Relaxed surfaces of Th5Ga2Si5Be4 (P-3m1)

Miller indices refer to the conventional cell with roughly a = 4.0 Å, c = 44.6 Å. A slab's termination, or an adsorbate's site, needn't be the most stable one. Unless it was free, the lattice is the bulk crystal's, which may come from another functional.

A (0001) slab (8 Be, 4 Ga, 10 Si and 10 Th atoms), relaxed in r2SCAN:
32
Lattice="3.9903 0 0 -1.9951 3.4557 0 0 0 59.2617" pbc="T T F"
Ga 0 2.304 7.97
Si 1.995 1.152 8.315
Th 0 0 10.478
Be 1.995 1.152 12.528
Si 0 2.304 12.544
Th 0 0 14.654
Si 1.995 1.152 16.774
Be 0 2.304 16.781
Th 0 0 18.893
Be 1.995 1.152 21.01
Si 0 2.304 21.011
Th 0 0 23.129
Si 1.995 1.152 25.244
Be 0 2.304 25.259
Th 0 0 27.341
Ga 0 2.304 29.511
Ga 1.995 1.152 29.751
Th 0 0 31.921
Be 1.995 1.152 34.002
Si 0 2.304 34.018
Th 0 0 36.133
Si 1.995 1.152 38.251
Be 0 2.304 38.251
Th 0 0 40.369
Be 1.995 1.152 42.481
Si 0 2.304 42.488
Th 0 0 44.608
Si 1.995 1.152 46.717
Be 0 2.304 46.734
Th 0 0 48.783
Si 0 2.304 50.947
Ga 1.995 1.152 51.292
